Relaxed structures from a DFT study of these cases:
- the reaction Sn* + F* + H2(g) → SnH* + HF(g) at a top Sn atom (originally bonded to 5 O and 1 F) on fluorinated rutile SnO2(110), with 9.3 F per nm²
- the reaction SnH* + 3 F* → Sn vacancy + SnHF3(g) at a top Sn atom (originally bonded to 5 O and 1 F) on fluorinated rutile SnO2(110), with 9.3 F per nm²
- the reaction Sn* + 4 F* → Sn vacancy + SnF4(g) at a top Sn atom (originally bonded to 5 O and 1 F) on fluorinated rutile SnO2(110), with 9.3 F per nm²
- the reaction Sn* + 4 F* + H2(g) → Sn vacancy + SnHF3(g) + HF(g) at a top Sn atom (originally bonded to 5 O and 1 F) on fluorinated rutile SnO2(110), with 9.3 F per nm²
- the reaction Sn* + F* + SiH4(g) → SnH* + SiH3F(g) at a top Sn atom (originally bonded to 5 O and 1 F) on fluorinated rutile SnO2(110), with 9.3 F per nm²
- the reaction Sn* + 4 F* + SiH4(g) → Sn vacancy + SnHF3(g) + SiH3F(g) at a top Sn atom (originally bonded to 5 O and 1 F) on fluorinated rutile SnO2(110), with 9.3 F per nm²
- a top Sn atom (originally bonded to 5 O and 1 F) carrying 1 H (the surface has 1 F fewer) on fluorinated rutile SnO2(110), with 9.3 F per nm²

They can include metastable forms and reference structures, such as a clean host or a free molecule. Learned potentials proposed many of the starting structures, and made any amorphous part.

A slab (F23HO84Sn48), relaxed in r2SCAN+rVV10 with the first 78 atoms held:
156
Lattice="11.7086 0 0 4.0184 10.9974 0 0 0 35" pbc="T T F"
F 2.622 1.834 6.001
F 5.241 3.667 6.001
F 7.865 5.499 6.001
F 10.487 7.33 6.001
F 13.108 9.16 6
F 4.019 10.996 6
F 7.162 0.92 6.77
F 9.783 2.751 6.77
F 12.404 4.586 6.769
F 3.317 6.419 6.77
F 5.939 8.251 6.77
F 8.559 10.085 6.769
Sn 11.705 0.003 7.896
Sn 2.618 1.837 7.897
Sn 5.239 3.67 7.898
Sn 7.86 5.502 7.898
Sn 10.481 7.336 7.897
Sn 13.102 9.168 7.897
O 9.626 0.187 8.003
O 4.697 1.655 8.011
O 12.247 2.02 8.004
O 7.318 3.487 8.01
O 3.159 3.853 8.006
O 9.939 5.321 8.011
O 5.781 5.686 8.006
O 12.56 7.154 8.012
O 8.402 7.519 8.005
O 3.473 8.987 8.01
O 11.023 9.352 8.005
O 6.094 10.82 8.011
Sn 5.851 0.004 8.1
Sn 8.472 1.837 8.101
Sn 11.093 3.67 8.098
Sn 13.714 5.503 8.1
Sn 4.627 7.336 8.1
Sn 7.248 9.169 8.099
O 7.161 0.921 9.353
O 9.782 2.755 9.352
O 12.402 4.587 9.352
O 3.316 6.42 9.352
O 5.937 8.254 9.352
O 8.558 10.087 9.352
O 11.704 0.006 9.982
O 2.617 1.838 9.983
O 5.239 3.671 9.983
O 7.86 5.503 9.983
O 10.481 7.336 9.983
O 13.102 9.17 9.983
Sn 1.308 0.92 11.277
Sn 3.929 2.753 11.277
Sn 6.55 4.586 11.278
Sn 9.171 6.419 11.278
Sn 11.792 8.252 11.277
Sn 14.413 10.085 11.277
O 9.217 0.772 11.363
Sn 7.162 0.921 11.416
O 5.106 1.071 11.364
O 11.839 2.604 11.364
Sn 9.783 2.753 11.415
O 7.727 2.903 11.363
O 2.751 4.437 11.364
Sn 12.404 4.586 11.414
O 10.348 4.736 11.364
O 5.373 6.27 11.362
Sn 3.317 6.42 11.415
O 12.969 6.569 11.362
O 7.994 8.103 11.363
Sn 5.938 8.252 11.415
O 3.882 8.402 11.363
O 10.614 9.936 11.362
Sn 8.559 10.085 11.415
O 6.503 10.235 11.362
O 11.706 0.004 12.594
O 2.618 1.837 12.595
O 5.239 3.671 12.595
O 7.86 5.504 12.595
O 10.482 7.336 12.595
O 13.102 9.169 12.594
O 7.162 0.921 13.465
O 9.775 2.748 13.455
O 12.406 4.588 13.451
O 3.317 6.42 13.454
O 5.936 8.251 13.452
O 8.567 10.091 13.455
Sn 11.706 0.005 14.63
Sn 2.617 1.837 14.63
Sn 5.239 3.671 14.631
Sn 7.861 5.504 14.63
Sn 10.48 7.336 14.63
Sn 13.103 9.168 14.63
O 9.65 0.152 14.692
O 4.673 1.689 14.693
O 12.27 1.987 14.678
O 7.294 3.522 14.693
O 3.182 3.82 14.683
O 9.916 5.353 14.678
O 5.805 5.654 14.683
O 12.537 7.185 14.683
O 8.426 7.486 14.678
O 3.451 9.019 14.683
O 11.048 9.317 14.693
O 6.072 10.852 14.678
Sn 5.857 0.008 14.793
Sn 8.466 1.833 14.792
Sn 11.092 3.67 14.759
Sn 13.714 5.503 14.772
Sn 4.628 7.336 14.772
Sn 7.25 9.17 14.76
O 7.162 0.921 16.107
O 9.791 2.759 16.06
O 12.401 4.584 16.065
O 3.316 6.419 16.067
O 5.941 8.255 16.065
O 8.551 10.08 16.06
O 2.601 1.844 16.691
O 5.229 3.684 16.691
O 7.86 5.521 16.691
O 10.481 7.318 16.691
O 13.112 9.155 16.69
O 4.032 10.996 16.691
Sn 3.923 2.754 17.933
Sn 6.551 4.592 17.934
Sn 11.79 8.247 17.933
Sn 14.419 10.085 17.932
O 9.266 0.74 18.022
Sn 1.307 0.921 17.952
O 5.057 1.102 18.022
O 7.714 2.96 18.022
O 2.773 4.406 18.047
O 5.395 6.239 18.048
Sn 9.171 6.42 17.951
O 12.947 6.601 18.047
O 3.86 8.434 18.047
O 10.628 9.88 18.022
O 11.859 2.571 18.058
Sn 9.784 2.755 18.138
O 10.324 4.767 18.058
O 8.018 8.073 18.058
Sn 8.558 10.085 18.138
O 6.482 10.268 18.058
Sn 7.162 0.921 18.23
Sn 12.404 4.587 18.15
Sn 3.317 6.42 18.151
Sn 5.938 8.253 18.15
F 2.613 1.845 19.278
F 5.251 3.654 19.27
F 7.855 5.511 19.278
F 10.487 7.329 19.278
F 13.091 9.186 19.27
F 4.02 10.994 19.278
H 7.162 0.921 19.932
F 9.706 2.7 20.042
F 12.397 4.582 20.05
F 5.945 8.258 20.05
F 8.636 10.139 20.042
F 3.317 6.42 20.05
